Relaxed structures: R-3m SrCN2(11-20) on I-42m Cu2ZnGeSe4(101)

1 cell of SrCN2(11-20) on 1 of Cu2ZnGeSe4(101), with [1-10-1] along [010]; the film is strained by +0.7% and −0.4% in the plane and −0.2% along its normal. The learned potential PET-MAD placed the film on the substrate, for up to three pairs of terminations. DFT then relaxed up to 6 Å on each side of the interface, with the rest of the substrate held and the rest of the film rigid, and the same atoms of each slab alone.

The interface (10 C, 10 Cu, 5 Ge, 20 N, 20 Se, 10 Sr and 5 Zn atoms), relaxed in r2SCAN+rVV10:
80
Lattice="5.5615 0 0 2.7807 6.2238 0 0 0 57.6" pbc="T T F"
Se 4.385 4.56 7.218
Cu 2.961 3.06 8.04
Zn 3.206 5.93 8.69
Se 1.289 1.983 9.103
Cu 5.196 3.893 9.367
Se 6.825 5.602 10.172
Ge 2.793 1.331 10.853
Se 4.142 3.213 11.424
Cu 2.714 5.056 11.994
Se 1.417 0.587 12.68
Zn 5.561 2.508 13.304
Se 6.979 4.429 13.929
Cu 2.781 0.018 14.548
Se 4.144 1.854 15.215
Ge 2.781 3.751 15.792
Se 4.144 5.648 16.369
Cu 5.561 1.26 17.036
Se 1.417 3.072 17.655
Zn 5.561 4.993 18.28
Se 4.198 0.69 18.905
Cu 2.781 2.502 19.524
Se 4.144 4.339 20.191
Ge 5.561 0.012 20.768
Se 1.363 1.909 21.344
Cu 5.561 3.745 22.012
Se 6.979 5.557 22.631
Zn 2.781 1.254 23.255
Se 4.198 3.175 23.88
Cu 2.781 4.987 24.499
Se 1.363 0.6 25.166
Ge 5.561 2.497 25.743
Se 6.926 4.393 26.322
Cu 5.546 6.212 26.997
Se 4.194 1.803 27.593
Zn 2.795 3.726 28.213
Se 4.184 5.653 28.87
Cu 5.56 1.284 29.46
Se 6.936 3.096 30.138
Ge 5.644 5.019 30.676
Se 4.219 0.603 31.294
N 4.705 4.868 32.333
Sr 1.668 1.41 32.727
C 3.64 4.288 32.709
N 2.674 3.802 33.213
N 5.594 1.972 34.639
Sr 6.125 4.563 34.627
N 3.366 0.93 34.739
C 4.474 1.458 34.69
N 4.298 4.989 36.502
Sr 1.689 1.395 36.625
C 3.176 4.491 36.6
N 2.05 4.002 36.698
N 3.338 0.871 38.579
C 4.464 1.375 38.579
N 5.589 1.878 38.579
Sr 5.854 4.487 38.579
Sr 1.683 1.375 40.551
N 1.948 3.983 40.551
C 3.073 4.487 40.551
N 4.199 4.99 40.551
N 3.338 0.871 42.523
C 4.464 1.375 42.523
N 5.589 1.878 42.523
Sr 5.854 4.487 42.523
Sr 1.683 1.375 44.495
N 1.948 3.983 44.495
C 3.073 4.487 44.495
N 4.199 4.99 44.495
Sr 5.857 4.487 46.444
N 3.342 0.876 46.482
C 4.467 1.374 46.493
N 5.591 1.873 46.494
N 1.969 3.983 48.431
C 3.086 4.49 48.436
Sr 1.694 1.379 48.536
N 4.202 4.998 48.452
N 3.467 0.697 50.307
C 4.482 1.385 50.335
N 5.5 2.072 50.329
Sr 5.878 4.497 50.258

The slab of I-42m Cu2ZnGeSe4(101) alone (10 Cu, 5 Ge, 20 Se and 5 Zn atoms), relaxed in r2SCAN+rVV10:
40
Lattice="5.5615 0 0 2.7807 6.2238 0 0 0 38.4" pbc="T T F"
Se 4.385 4.56 7.158
Cu 2.961 3.06 7.979
Zn 3.206 5.93 8.629
Se 1.289 1.983 9.042
Cu 5.196 3.893 9.306
Se 6.825 5.602 10.111
Ge 2.793 1.331 10.792
Se 4.142 3.213 11.363
Cu 2.714 5.056 11.934
Se 1.417 0.587 12.619
Zn 5.561 2.508 13.244
Se 6.979 4.429 13.869
Cu 2.781 0.018 14.488
Se 4.144 1.854 15.155
Ge 2.781 3.751 15.732
Se 4.144 5.648 16.308
Cu 5.561 1.26 16.976
Se 1.417 3.072 17.595
Zn 5.561 4.993 18.219
Se 4.198 0.69 18.844
Cu 2.781 2.502 19.463
Se 4.144 4.339 20.13
Ge 5.561 0.012 20.707
Se 1.363 1.909 21.284
Cu 5.561 3.745 21.951
Se 6.979 5.557 22.57
Zn 2.781 1.254 23.195
Se 4.198 3.175 23.82
Cu 2.781 4.987 24.439
Se 1.363 0.6 25.106
Ge 5.561 2.497 25.683
Se 6.922 4.38 26.272
Cu 5.536 6.21 26.978
Se 4.238 1.789 27.552
Zn 2.758 3.625 28.179
Se 4.044 5.676 28.77
Cu 5.573 1.392 29.534
Ge 5.95 5.254 30.076
Se 1.455 3.168 30.225
Se 3.928 0.817 31.191

The strained slab of R-3m SrCN2(11-20) alone (10 C, 20 N and 10 Sr atoms), relaxed in r2SCAN+rVV10:
40
Lattice="5.5615 0 0 2.7807 6.2238 0 0 0 30.72" pbc="T T F"
Sr 1.721 1.366 6.641
N 2.092 3.788 6.626
C 3.109 4.479 6.614
N 4.126 5.17 6.613
Sr 5.883 4.474 8.386
N 3.373 0.86 8.468
C 4.494 1.362 8.464
N 5.615 1.864 8.455
N 1.972 3.97 10.433
C 3.097 4.471 10.428
N 4.222 4.973 10.426
Sr 1.705 1.36 10.456
N 3.359 0.855 12.402
C 4.484 1.359 12.402
N 5.61 1.863 12.402
Sr 5.875 4.471 12.402
Sr 1.704 1.359 14.374
N 1.969 3.967 14.374
C 3.094 4.471 14.374
N 4.22 4.975 14.374
N 3.359 0.855 16.346
C 4.484 1.359 16.346
N 5.61 1.863 16.346
Sr 5.875 4.471 16.346
Sr 1.704 1.359 18.318
N 1.969 3.967 18.318
C 3.094 4.471 18.318
N 4.22 4.975 18.318
N 3.363 0.861 20.305
C 4.488 1.359 20.315
N 5.612 1.858 20.317
Sr 5.878 4.471 20.267
N 1.99 3.968 22.253
C 3.107 4.474 22.259
N 4.223 4.983 22.275
Sr 1.715 1.363 22.359
N 3.487 0.681 24.13
Sr 5.899 4.482 24.081
C 4.503 1.37 24.158
N 5.521 2.057 24.151

The interface (10 C, 10 Cu, 5 Ge, 20 N, 20 Se, 10 Sr and 5 Zn atoms), relaxed in r2SCAN+rVV10:
80
Lattice="5.5615 0 0 2.7807 6.2238 0 0 0 56" pbc="T T F"
Se 6.729 5.478 6.541
Se 4.241 3.115 7.546
Ge 3.187 1.028 7.661
Cu 2.768 4.892 8.264
Se 1.307 0.586 8.993
Zn 5.557 2.623 9.57
Se 7.015 4.463 10.231
Cu 2.766 0.043 10.828
Se 4.156 1.877 11.494
Ge 2.781 3.751 12.092
Se 4.144 5.648 12.669
Cu 5.561 1.26 13.336
Se 1.417 3.072 13.955
Zn 5.561 4.993 14.58
Se 4.198 0.69 15.205
Cu 2.781 2.502 15.824
Se 4.144 4.339 16.491
Ge 5.561 0.012 17.067
Se 1.363 1.909 17.644
Cu 5.561 3.745 18.311
Se 6.979 5.557 18.93
Zn 2.781 1.254 19.555
Se 4.198 3.175 20.18
Cu 2.781 4.987 20.799
Se 1.363 0.6 21.466
Ge 5.561 2.497 22.043
Se 6.925 4.393 22.62
Cu 2.781 0.006 23.287
Se 4.198 1.818 23.906
Zn 2.781 3.739 24.531
Se 4.198 5.66 25.156
Cu 5.54 1.245 25.816
Se 1.407 3.06 26.446
Ge 5.582 4.941 26.97
Se 4.085 0.644 27.628
Cu 2.647 2.468 28.428
Se 4.29 4.219 28.862
Zn 2.84 6.115 29.384
Cu 6.272 3.999 30.132
Se 1.352 1.732 30.292
N 7.354 5.37 31.107
Sr 4.076 1.692 31.748
C 2.687 4.751 31.756
N 3.524 4.154 32.377
N 2.572 0.948 33.748
C 1.448 1.45 33.715
N 5.89 1.961 33.682
Sr 5.719 4.593 33.668
C 2.953 4.604 35.644
N 7.382 5.089 35.619
Sr 4.291 1.489 35.663
N 4.083 4.117 35.672
N 2.674 0.973 37.625
C 1.548 1.477 37.625
N 5.985 1.981 37.625
Sr 5.72 4.589 37.625
Sr 4.329 1.477 39.597
N 4.064 4.085 39.597
C 2.939 4.588 39.597
N 7.375 5.093 39.597
N 2.674 0.973 41.569
C 1.548 1.477 41.569
N 5.985 1.981 41.569
Sr 5.72 4.589 41.569
Sr 4.329 1.477 43.541
N 4.064 4.085 43.541
C 2.939 4.588 43.541
N 7.375 5.093 43.541
N 2.676 0.978 45.54
C 1.552 1.477 45.539
N 5.989 1.975 45.528
Sr 5.723 4.588 45.49
N 4.068 4.077 47.498
C 2.952 4.586 47.482
N 7.396 5.092 47.477
Sr 4.34 1.472 47.583
Sr 5.744 4.578 49.304
N 2.585 0.779 49.375
C 1.567 1.466 49.382
N 6.113 2.155 49.353

The slab of I-42m Cu2ZnGeSe4(101) alone (10 Cu, 5 Ge, 20 Se and 5 Zn atoms), relaxed in r2SCAN+rVV10:
40
Lattice="5.5615 0 0 2.7807 6.2238 0 0 0 38.4" pbc="T T F"
Se 6.729 5.478 7.164
Se 4.241 3.115 8.169
Ge 3.187 1.028 8.284
Cu 2.768 4.892 8.887
Se 1.307 0.586 9.615
Zn 5.557 2.623 10.193
Se 7.015 4.463 10.854
Cu 2.766 0.043 11.451
Se 4.156 1.877 12.117
Ge 2.781 3.751 12.715
Se 4.144 5.648 13.291
Cu 5.561 1.26 13.959
Se 1.417 3.072 14.578
Zn 5.561 4.993 15.202
Se 4.198 0.69 15.827
Cu 2.781 2.502 16.446
Se 4.144 4.339 17.113
Ge 5.561 0.012 17.69
Se 1.363 1.909 18.267
Cu 5.561 3.745 18.934
Se 6.979 5.557 19.553
Zn 2.781 1.254 20.178
Se 4.198 3.175 20.803
Cu 2.781 4.987 21.422
Se 1.363 0.6 22.089
Ge 5.561 2.497 22.666
Se 6.925 4.393 23.243
Cu 2.781 0.006 23.91
Se 4.198 1.818 24.529
Zn 2.781 3.739 25.154
Se 4.198 5.66 25.778
Cu 5.497 1.201 26.455
Se 1.371 3.03 27.048
Ge 5.569 4.916 27.609
Se 4.053 0.655 28.28
Cu 2.424 2.36 29.097
Se 4.072 4.266 29.378
Zn 0.418 0.333 29.776
Cu 5.736 3.165 30.424
Se 1.624 1.69 31.242
